Relaxed structures: Cmcm LaRh(001) on R-3m Sb(0001)

5 cells of LaRh(001) on 7 of Sb(0001), with [510] along [41-50]; the film is strained by +0.1% and −0.5% in the plane and +0.9% along its normal. The learned potential PET-MAD placed the film on the substrate, for up to three pairs of terminations. DFT then relaxed up to 6 Å on each side of the interface, with the rest of the substrate held and the rest of the film rigid, and the same atoms of each slab alone.

The interface (30 La, 30 Rh and 56 Sb atoms), relaxed in r2SCAN+rVV10:
116
Lattice="-2.1648 11.2488 0 -8.6593 -7.4992 0 0 0 38.4" pbc="T T F"
Sb -8.659 -7.494 6.622
Sb -6.494 -3.744 6.622
Sb -8.659 0.005 6.622
Sb -4.329 0.005 6.622
Sb -6.494 3.755 6.622
Sb -2.164 3.755 6.622
Sb -4.329 7.504 6.622
Sb -8.656 -2.495 8.123
Sb -4.327 -2.495 8.123
Sb -6.492 1.255 8.123
Sb -2.162 1.255 8.123
Sb -8.656 5.004 8.123
Sb -4.327 5.004 8.123
Sb -2.162 8.754 8.123
Sb -8.654 -4.996 10.443
Sb -6.49 -1.246 10.443
Sb -2.16 -1.246 10.443
Sb -8.654 2.503 10.443
Sb -4.325 2.503 10.443
Sb -6.49 6.253 10.443
Sb -2.16 6.253 10.443
Sb -6.495 -3.75 11.933
Sb -8.659 0 11.933
Sb -4.33 0 11.933
Sb 0 0 11.933
Sb -6.495 3.75 11.933
Sb -2.165 3.75 11.933
Sb -4.33 7.499 11.933
Sb -8.659 -2.5 14.195
Sb -4.33 -2.5 14.195
Sb -6.495 1.25 14.195
Sb -2.165 1.25 14.195
Sb -8.659 5 14.195
Sb -4.33 5 14.195
Sb -2.165 8.749 14.195
Sb -8.655 -5.002 15.71
Sb -6.521 -1.242 15.71
Sb -2.157 -1.243 15.714
Sb -4.344 2.501 15.722
Sb -6.495 6.231 15.732
Sb -2.164 6.228 15.714
Sb -8.615 2.502 15.759
Sb -2.145 3.631 17.899
Sb -8.9 0.024 17.96
Sb -5.872 -3.217 18.088
Sb -6.407 3.912 18.069
Sb -2.397 10.49 18.25
Sb -8.908 5.21 18.74
Sb -3.275 7.646 18.796
Sb -8.55 -2.587 19.125
Sb -4.5 -0.794 19.183
Sb -6.616 1.245 19.344
Sb -1.385 1.603 19.889
Sb -5.915 7.494 20.264
Sb -3.345 4.536 20.417
Sb -9.435 2.83 20.746
Rh -7.748 -5.915 21.21
La -1.696 -1.275 21.429
Rh -1.043 3.743 21.432
Rh -3.55 6.936 21.373
La -9.43 -0.36 21.54
La -6.617 4.521 21.457
La -6.67 -3.457 21.682
Rh -4.515 -1.545 21.72
La -4.131 1.606 21.758
Rh -7.237 1.728 21.821
La -0.667 2.077 23.634
Rh -8.608 -2.256 23.671
La -6.41 -0.334 23.738
Rh -3.136 -0.096 23.725
La -3.132 4.961 23.725
Rh -8.216 5.827 23.656
Rh -2.673 8.194 23.721
Rh -5.652 2.897 23.806
La -5.771 7.785 23.767
La -9.063 2.814 23.935
Rh -4.645 -1.451 25.732
Rh -1.557 3.871 25.738
Rh -7.656 -6.624 25.782
La -6.936 -3.451 25.767
La -1.419 -1.178 25.78
La -9.562 -0.445 25.79
Rh -7.214 1.566 25.789
La -3.951 1.776 25.76
La -6.515 4.772 25.789
Rh -4.172 6.859 25.768
Rh -8.721 -2.304 27.795
La -6.337 -0.282 27.822
Rh -3.092 -0.055 27.795
La -0.709 1.967 27.822
La -8.935 2.717 27.822
Rh -5.69 2.945 27.795
La -3.306 4.967 27.822
Rh -8.288 5.945 27.795
La -5.904 7.967 27.822
Rh -2.659 8.194 27.795
Rh -4.712 -1.489 29.791
Rh -7.309 1.511 29.791
Rh -1.681 3.76 29.791
Rh -9.907 4.51 29.791
Rh -4.279 6.76 29.791
La -6.973 -3.427 29.869
La -9.571 -0.427 29.869
La -3.942 1.822 29.869
La -6.54 4.822 29.869
La -3.509 10.071 29.869
Rh -6.312 -5.439 31.699
Rh -8.91 -2.439 31.699
Rh -3.281 -0.189 31.699
Rh -5.879 2.811 31.699
Rh -2.848 8.06 31.699
La -6.132 -0.09 31.891
La -0.503 2.16 31.891
La -8.73 2.91 31.891
La -3.101 5.16 31.891
La -5.699 8.159 31.891

The strained slab of Cmcm LaRh(001) alone (30 La and 30 Rh atoms), relaxed in r2SCAN+rVV10:
60
Lattice="-2.1648 11.2488 0 -8.6593 -7.4992 0 0 0 24" pbc="T T F"
La -9.631 -0.474 6.781
La -6.807 4.472 6.85
La -3.335 10.126 6.819
La -6.907 -3.439 6.918
La -3.797 1.966 6.926
Rh -9.951 3.866 6.947
Rh -7.617 2.103 6.956
Rh -1.978 3.695 7.009
Rh -3.393 7.141 7.044
Rh -4.71 -1.588 7.132
Rh -8.698 -2.439 8.662
Rh -8.404 5.828 8.693
La -6.314 -0.27 8.828
Rh -3.076 -0.052 8.792
La -0.703 1.927 8.906
Rh -5.675 2.863 8.891
La -5.9 7.971 8.873
La -3.309 4.943 9.019
La -9.032 2.591 9.237
Rh -2.598 8.141 9.353
Rh -7.658 -6.584 11.018
La -6.953 -3.459 10.956
Rh -4.639 -1.409 10.971
La -1.428 -1.138 11.044
La -9.489 -0.561 11.042
Rh -7.114 1.504 11.016
La -3.917 1.777 10.99
Rh -1.509 3.796 10.978
La -6.534 4.799 10.995
Rh -4.264 6.792 11.048
Rh -8.7 -2.309 13.031
Rh -3.071 -0.059 13.031
Rh -5.669 2.94 13.031
Rh -8.267 5.94 13.031
Rh -2.638 8.19 13.031
La -6.316 -0.287 13.058
La -0.687 1.962 13.058
La -8.914 2.713 13.058
La -3.285 4.962 13.058
La -5.883 7.962 13.058
Rh -4.69 -1.494 15.028
Rh -7.288 1.506 15.028
Rh -1.659 3.756 15.028
Rh -9.886 4.506 15.028
Rh -4.257 6.755 15.028
La -6.952 -3.432 15.105
La -9.55 -0.432 15.105
La -3.921 1.818 15.105
La -6.519 4.817 15.105
La -3.488 10.067 15.105
Rh -6.291 -5.443 16.936
Rh -8.889 -2.444 16.936
Rh -3.26 -0.194 16.936
Rh -5.858 2.806 16.936
Rh -2.827 8.055 16.936
La -6.111 -0.095 17.128
La -0.482 2.155 17.128
La -8.709 2.905 17.128
La -3.08 5.155 17.128
La -5.678 8.155 17.128
